Relaxed structures: In0.1875Ga0.8125As/AlP0.625Sb0.375 on AlP0.625Sb0.375(110)

Each layer is strained to the substrate's lattice, and an alloy is one quasirandom cell.

Bulk In0.1875Ga0.8125As, strained in its (110) plane (In0.1875Ga0.8125As), relaxed in r2SCAN+rVV10:
{"group": "Pmm2", "cell": {"a": 8.098, "b": 8.117, "c": 11.452}, "sites": [["As", "2e", 0.2484, 0, 0.6228], ["As", "2e", 0.2501, 0, 0.1206], ["As", "2f", 0.2391, 0.5, 0.1322], ["As", "2f", 0.25, 0.5, 0.6403], ["As", "2g", 0, 0.2373, 0.3699], ["As", "2g", 0, 0.2482, 0.8775], ["As", "2h", 0.5, 0.237, 0.8702], ["As", "2h", 0.5, 0.239, 0.3678], ["Ga", "1a", 0, 0, 0.4995], ["Ga", "1a", 0, 0, 0.9998], ["Ga", "1b", 0, 0.5, 0.0009], ["Ga", "1c", 0.5, 0, 0.499], ["Ga", "1c", 0.5, 0, 0.9993], ["Ga", "4i", 0.2479, 0.2437, 0.7523], ["Ga", "4i", 0.2481, 0.244, 0.2475], ["In", "1b", 0, 0.5, 0.5], ["In", "1d", 0.5, 0.5, 0.4999], ["In", "1d", 0.5, 0.5, 0.9998]]}

Bulk AlP0.625Sb0.375, strained in its (110) plane (AlP0.625Sb0.375), relaxed in r2SCAN+rVV10:
{"group": "Pm", "cell": {"a": 8.098, "b": 8.082, "c": 11.452, "beta": 90.0}, "sites": [["Al", "1a", 0.0011, 0, 0.0279], ["Al", "1a", 0.0197, 0, 0.5055], ["Al", "1a", 0.4758, 0, 0.485], ["Al", "1a", 0.4988, 0, 0.0223], ["Al", "1b", 0.0031, 0.5, 0.4926], ["Al", "1b", 0.0166, 0.5, 0.0137], ["Al", "1b", 0.4798, 0.5, 0.0087], ["Al", "1b", 0.5007, 0.5, 0.4715], ["Al", "2c", 0.2324, 0.2708, 0.7537], ["Al", "2c", 0.2466, 0.2521, 0.2524], ["Al", "2c", 0.752, 0.269, 0.2408], ["Al", "2c", 0.7714, 0.2502, 0.7381], ["P", "1a", 0.2402, 0, 0.3661], ["P", "1b", 0.2427, 0.5, 0.8834], ["P", "1b", 0.2448, 0.5, 0.3679], ["P", "1b", 0.7573, 0.5, 0.368], ["P", "2c", 0.005, 0.2565, 0.1327], ["P", "2c", 0.0094, 0.2561, 0.6168], ["P", "2c", 0.4939, 0.2563, 0.1325], ["Sb", "1a", 0.245, 0, 0.8812], ["Sb", "1a", 0.7546, 0, 0.3697], ["Sb", "1a", 0.7553, 0, 0.882], ["Sb", "1b", 0.7532, 0.5, 0.8814], ["Sb", "2c", 0.4948, 0.2566, 0.6195]]}

A superlattice of the two layers (32 Al, 32 As, 26 Ga, 6 In, 20 P and 12 Sb atoms), relaxed in r2SCAN:
128
Lattice="8.0978 0 0 0 11.452 0 0 0 32.3969" pbc="T T T"
Ga 4.038 0.003 0.943
In 0.006 0.06 0.984
As 2.001 4.061 1.032
In 0.009 5.716 0.969
As 6.108 4.061 1.097
As 2.089 9.969 1.091
As 6.008 9.963 1.066
In 4.051 5.608 1.185
As 4.053 1.382 3.048
Ga 2.029 2.804 3.128
As 8.094 7.223 3.119
Ga 2.034 8.612 3.149
Ga 6.065 8.629 3.137
As 8.096 1.453 3.191
Ga 6.07 2.811 3.179
As 4.054 7.216 3.221
As 2.04 4.306 5.097
As 6.057 4.311 5.134
Ga 0.001 5.726 5.086
Ga 4.047 5.73 5.142
As 2.027 10.046 5.135
As 6.072 10.052 5.125
Ga 0.003 11.432 5.119
Ga 4.047 11.443 5.086
As 0.001 1.472 7.04
As 0.001 7.214 7.047
As 4.046 1.392 7.113
Ga 2.039 2.829 7.083
Ga 6.058 2.824 7.105
As 4.046 7.193 7.075
Ga 2.039 8.596 7.114
Ga 6.057 8.592 7.093
As 5.987 9.934 9.148
As 2.019 4.091 9.179
As 6.077 4.094 9.191
In 0.001 5.712 9.189
In 4.046 5.694 9.199
As 2.109 9.93 9.184
In 0 11.45 9.19
Ga 4.047 11.43 9.167
As 4.05 1.37 11.234
Ga 6.056 8.625 11.219
Ga 2.038 2.8 11.258
Ga 6.057 2.811 11.27
As 4.053 7.215 11.307
As 8.093 7.24 11.312
Ga 2.041 8.612 11.263
As 8.094 1.451 11.353
As 2.033 4.312 13.203
As 6.061 4.313 13.225
Ga 0.008 5.725 13.249
Ga 4.037 5.731 13.226
As 6.071 10.037 13.215
Ga 4.046 0.002 13.285
As 2.026 10.039 13.266
Ga 0.002 11.444 13.306
Ga 6.073 8.503 15.127
Ga 2.015 2.917 15.233
Ga 6.085 2.882 15.237
As 4.026 7.127 15.215
As 0.023 1.485 15.252
As 4.027 1.48 15.277
As 0.019 7.122 15.282
Ga 2.02 8.606 15.262
Al 4.051 5.534 17.085
P 2.008 4.274 17.21
P 6.098 4.271 17.165
P 1.993 10.078 17.176
Sb 6.086 10.067 17.203
Al 0.14 0.106 17.27
Al 3.892 0.073 17.32
Al 0.011 5.645 17.272
Al 6.076 2.787 19.03
Al 1.882 8.634 19.049
Sb 4.007 7.108 19.144
P 0.041 1.55 19.169
P 3.999 1.541 19.22
Al 2.01 2.925 19.203
P 0.082 7.069 19.224
Al 6.251 8.443 19.231
Al 0.007 0.352 21.239
Sb 6.115 4.242 21.224
Al 3.855 5.557 21.215
Sb 1.978 10.117 21.227
Sb 6.121 10.124 21.237
Al 4.038 0.272 21.27
P 1.945 4.204 21.252
Al 0.162 5.798 21.272
P 0.039 1.536 23.311
P 4.002 1.53 23.329
Al 2 2.902 23.286
P 0.075 7.089 23.317
Sb 4.011 7.116 23.282
Al 6.248 8.48 23.271
Al 6.088 2.774 23.407
Al 1.884 8.652 23.416
Al 3.887 0.111 25.287
Al 0.132 0.164 25.265
P 1.986 4.24 25.273
P 6.128 4.239 25.267
Al 4.055 5.432 25.262
Al 0.022 5.659 25.271
P 1.967 10.127 25.275
Sb 6.098 10.096 25.318
Al 6.088 2.784 27.136
Al 1.88 8.639 27.129
P 4 1.546 27.234
P 0.043 1.554 27.203
P 0.076 7.069 27.236
Al 2.002 2.921 27.275
Sb 4.003 7.099 27.255
Al 6.245 8.45 27.347
Al 0.004 0.338 29.247
Al 4.046 0.252 29.273
P 1.946 4.2 29.334
Sb 6.111 4.239 29.329
Al 3.861 5.547 29.329
Al 0.149 5.806 29.297
Sb 1.98 10.122 29.299
Sb 6.121 10.126 29.359
P 0.018 1.532 31.29
Al 2.026 2.812 31.324
P 0.041 7.192 31.269
Sb 4.039 7.161 31.343
P 4.024 1.437 31.364
Al 6.06 2.711 31.468
Al 1.904 8.627 31.464
Al 6.224 8.578 31.46
